Relaxed structures: Cmc21 K2S3(110) on P42/mnm TiO2(100)

2 cells of K2S3(110) on 7 of TiO2(100), with [1-12] along [02-1]; the film is strained by +4.7% and +0.7% in the plane and −1.9% along its normal. The learned potential PET-MAD placed the film on the substrate, for up to three pairs of terminations. DFT then relaxed up to 6 Å on each side of the interface, with the rest of the substrate held and the rest of the film rigid, and the same atoms of each slab alone.

The interface (32 K, 112 O, 48 S and 56 Ti atoms), relaxed in r2SCAN+rVV10:
248
Lattice="2.9574 9.175 0 -8.8722 4.5875 0 0 0 56" pbc="T T F"
O -2.959 1.715 7.393
O -0.002 1.715 7.393
O -5.917 6.302 7.393
O -2.959 6.302 7.393
O -0.002 6.302 7.393
O -5.917 10.89 7.393
O -2.959 10.89 7.393
Ti -1.482 2.211 8.368
Ti -7.397 6.798 8.368
Ti -4.44 6.799 8.368
Ti -1.482 6.798 8.368
Ti 1.475 6.798 8.368
Ti -4.44 11.386 8.368
Ti -1.482 11.386 8.368
O -5.912 3.413 9.15
O -2.955 3.413 9.15
O 0.003 3.413 9.15
O -5.912 8 9.15
O -2.955 8 9.15
O 0.003 8 9.15
O -5.912 12.588 9.15
O -1.478 1.005 9.736
O -7.393 5.592 9.736
O -4.435 5.592 9.736
O -1.478 5.592 9.736
O 1.48 5.592 9.736
O -4.435 10.18 9.736
O -1.478 10.18 9.736
Ti -5.925 4.555 10.61
Ti -2.967 4.555 10.61
Ti -0.01 4.555 10.61
Ti -5.925 9.142 10.61
Ti -2.967 9.142 10.61
Ti -0.01 9.142 10.61
Ti 2.948 9.142 10.61
O -4.437 3.74 11.505
O -1.479 3.74 11.505
O -7.394 8.327 11.505
O -4.437 8.327 11.505
O -1.479 8.327 11.505
O 1.478 8.327 11.505
O -4.437 12.915 11.505
O 0 1.45 12.019
O -5.914 6.037 12.019
O -2.957 6.037 12.019
O 0 6.037 12.019
O -5.914 10.625 12.019
O -2.957 10.625 12.019
O 0 10.625 12.019
Ti -4.436 2.294 12.923
Ti -1.479 2.294 12.923
Ti -7.394 6.881 12.923
Ti -4.436 6.881 12.923
Ti -1.479 6.881 12.923
Ti 1.479 6.881 12.923
Ti -4.436 11.469 12.923
O -5.915 3.192 13.821
O -2.957 3.192 13.821
O 0 3.192 13.821
O -5.915 7.779 13.821
O -2.957 7.779 13.821
O 0 7.779 13.821
O -5.915 12.367 13.821
O -1.479 0.898 14.319
O -7.394 5.485 14.319
O -4.436 5.485 14.319
O -1.479 5.485 14.319
O 1.479 5.485 14.319
O -4.436 10.073 14.319
O -1.479 10.073 14.319
Ti 0 0 15.217
Ti -5.915 4.588 15.217
Ti -2.957 4.588 15.217
Ti 0 4.588 15.217
Ti -5.915 9.175 15.217
Ti -2.957 9.175 15.217
Ti 0 9.175 15.217
O -4.436 3.689 16.115
O -1.479 3.689 16.115
O -7.394 8.277 16.115
O -4.436 8.277 16.115
O -1.479 8.277 16.115
O 1.479 8.277 16.115
O -4.436 12.864 16.115
O 0 1.396 16.613
O -5.915 5.983 16.613
O -2.957 5.983 16.613
O 0 5.983 16.613
O -5.915 10.571 16.613
O -2.957 10.571 16.613
O 0 10.571 16.613
Ti -4.436 2.294 17.511
Ti -1.479 2.294 17.511
Ti -7.394 6.881 17.511
Ti -4.436 6.881 17.511
Ti -1.479 6.881 17.511
Ti 1.479 6.881 17.511
Ti -4.436 11.469 17.511
O -5.915 3.192 18.409
O -2.957 3.192 18.409
O 0 3.192 18.409
O -5.915 7.779 18.409
O -2.957 7.779 18.409
O 0 7.779 18.409
O -5.915 12.367 18.409
O -1.479 0.898 18.907
O -7.394 5.485 18.907
O -4.436 5.485 18.907
O -1.479 5.485 18.907
O 1.479 5.485 18.907
O -4.436 10.073 18.907
O -1.479 10.073 18.907
Ti 0 0 19.805
Ti -5.915 4.588 19.805
Ti -2.957 4.588 19.805
Ti 0 4.588 19.805
Ti -5.915 9.175 19.805
Ti -2.957 9.175 19.805
Ti 0 9.175 19.805
O -4.445 3.718 20.702
O -1.487 3.724 20.675
O -7.388 8.311 20.666
O -4.422 8.309 20.684
O -1.475 8.311 20.718
O 1.484 8.29 20.72
O -4.445 12.898 20.73
O -0.018 1.44 21.177
O -5.897 6.019 21.177
O -2.931 6.01 21.246
O -2.973 10.603 21.245
O -0.007 10.594 21.211
O -0.003 5.989 21.26
O -5.909 10.582 21.264
Ti -1.425 2.345 22.13
Ti 1.445 6.801 22.08
Ti -7.423 6.851 22.072
Ti -4.426 6.853 22.081
Ti -1.451 11.387 22.087
Ti -1.549 6.925 22.214
Ti -4.428 11.47 22.153
O -2.985 3.319 22.911
O 0.015 3.293 22.931
O -5.907 7.894 22.865
O 0.021 7.848 23.003
O -2.956 7.881 23.027
O -5.923 3.264 23.059
O -5.914 12.436 23.057
O -1.475 1.091 23.505
O -7.377 5.65 23.465
O -4.49 5.678 23.536
O 1.472 5.664 23.644
O -4.426 10.246 23.596
O -1.421 10.277 23.605
O -1.479 5.682 23.655
Ti -5.934 9.069 24.21
Ti -2.931 4.517 24.275
Ti -0.008 9.089 24.319
Ti -5.918 13.745 24.32
Ti -5.882 4.53 24.374
Ti 0.012 4.521 24.546
Ti -3.012 9.203 24.59
O -1.527 3.694 25.168
O -7.318 8.3 25.193
O -4.517 8.474 25.324
O -4.37 4.085 25.366
O -1.434 8.569 25.375
O 1.489 8.812 25.409
O -7.404 4.307 25.452
S -2.9 10.773 26.616
S -0.013 5.765 26.736
K -2.736 2.163 26.901
K -6.157 8.473 27.491
S -4.668 11.326 27.545
S -1.588 5.097 27.901
K -7.898 5.367 28.02
K -2.046 8.144 28.092
S -4.701 6.067 28.709
S 1.079 8.806 28.663
S -1.058 3.473 29.103
S -4.739 10.381 29.408
K -5.153 3.048 29.589
K 0.849 5.819 29.721
S -5.806 6.976 30.239
S 0.046 9.646 30.257
S -6.893 5.46 31.163
S -0.918 8.032 31.197
K -3.068 5.622 31.366
K -6.282 12.613 31.45
K -0.619 2.661 32.277
K -3.576 9.542 32.277
S -4.035 2.644 32.505
S -6.992 9.525 32.505
S -5.777 3.215 33.527
S 0.138 5.508 33.527
K -6.357 6.69 34.105
K -0.443 8.984 34.105
S -0.036 0.153 34.331
S -2.994 7.034 34.331
S -0.079 4.17 35.113
S -3.036 11.051 35.113
K -3.32 3.857 35.326
K -6.277 10.738 35.326
S -1.137 0.994 35.897
S -4.095 7.875 35.897
S -4.984 6.287 36.924
S 0.931 8.581 36.924
K -7.419 4.046 37.149
K -1.504 6.339 37.149
K -7.738 7.928 38.021
K -1.823 10.222 38.021
S -2.281 3.324 38.249
S -5.239 10.205 38.249
S -4.024 3.895 39.271
S 1.891 6.188 39.271
K -4.604 7.37 39.849
K 1.311 9.664 39.849
S -7.155 5.421 40.074
S -1.24 7.714 40.074
S -4.24 2.556 40.857
S -7.198 9.438 40.857
K -1.567 4.537 41.069
K -4.524 11.418 41.069
S -8.256 6.261 41.641
S -2.341 8.555 41.641
S -3.231 6.967 42.668
S 2.684 9.261 42.668
K -5.665 4.726 42.892
K 0.249 7.019 42.892
K -3.009 1.749 43.764
K -5.966 8.63 43.764
S -0.553 3.981 44.001
S -3.51 10.863 44.001
S -2.271 4.559 45.067
S -5.229 11.44 45.067
K 0.102 1.111 45.641
K -2.856 7.992 45.641
S -5.478 6.093 45.747
S 0.436 8.387 45.747
S -2.405 3.266 46.706
S -5.362 10.147 46.706
K 0.315 5.044 46.823
K -2.643 11.925 46.823
S -6.497 6.736 47.456
S -0.582 9.03 47.456
K -3.77 5.672 48.462
K 2.144 7.966 48.462
S -6.977 5.056 48.576
S -1.062 7.35 48.576

The strained slab of Cmc21 K2S3(110) alone (32 K and 48 S atoms), relaxed in r2SCAN+rVV10:
80
Lattice="2.9574 9.175 0 -8.8722 4.5875 0 0 0 35.84" pbc="T T F"
S 0.075 3.809 6.973
S -2.882 10.69 6.974
K -2.673 2.055 7.058
K -5.631 8.935 7.059
S -1.481 4.702 8.02
S -4.439 11.582 8.02
K -8.07 5.763 8.651
K -2.155 8.057 8.652
S -4.858 6.331 8.818
S 1.057 8.626 8.818
S -1.799 3.562 9.745
S -4.756 10.443 9.745
K -5.044 3.135 9.843
K 0.871 5.429 9.843
S -5.892 7.188 10.429
S 0.023 9.482 10.429
S -6.72 5.574 11.484
S -0.805 7.867 11.485
K -3.342 5.673 11.709
K -6.299 12.554 11.708
K -0.643 2.659 12.588
K -3.601 9.54 12.588
S -4.059 2.642 12.817
S -7.016 9.523 12.817
S -5.801 3.213 13.838
S 0.114 5.506 13.838
K -6.382 6.688 14.416
K -0.467 8.982 14.416
S -0.06 0.151 14.642
S -3.018 7.032 14.642
S -0.103 4.168 15.425
S -3.06 11.049 15.425
K -3.344 3.855 15.637
K -6.302 10.736 15.637
S -1.162 0.992 16.209
S -4.119 7.873 16.209
S -5.008 6.285 17.235
S 0.906 8.579 17.235
K -7.443 4.044 17.46
K -1.528 6.337 17.46
K -7.762 7.926 18.332
K -1.847 10.22 18.332
S -2.306 3.321 18.561
S -5.263 10.203 18.561
S -4.048 3.893 19.582
S 1.867 6.186 19.582
K -4.628 7.368 20.16
K 1.286 9.662 20.16
S -7.179 5.418 20.386
S -1.264 7.712 20.386
S -4.264 2.554 21.169
S -7.222 9.435 21.169
K -1.591 4.535 21.381
K -4.548 11.416 21.381
S -8.28 6.259 21.952
S -2.366 8.553 21.952
S -3.255 6.965 22.979
S 2.66 9.259 22.979
K -5.689 4.723 23.204
K 0.225 7.017 23.204
K -3.033 1.747 24.076
K -5.99 8.628 24.076
S -0.577 3.979 24.312
S -3.535 10.861 24.312
S -2.296 4.556 25.378
S -5.253 11.438 25.378
K 0.078 1.109 25.953
K -2.88 7.99 25.953
S -5.503 6.091 26.058
S 0.412 8.385 26.058
S -2.429 3.264 27.017
S -5.387 10.145 27.017
K 0.29 5.041 27.134
K -2.667 11.923 27.134
S -6.521 6.734 27.767
S -0.606 9.027 27.767
K -3.795 5.67 28.774
K 2.12 7.964 28.774
S -7.001 5.054 28.887
S -1.086 7.348 28.887
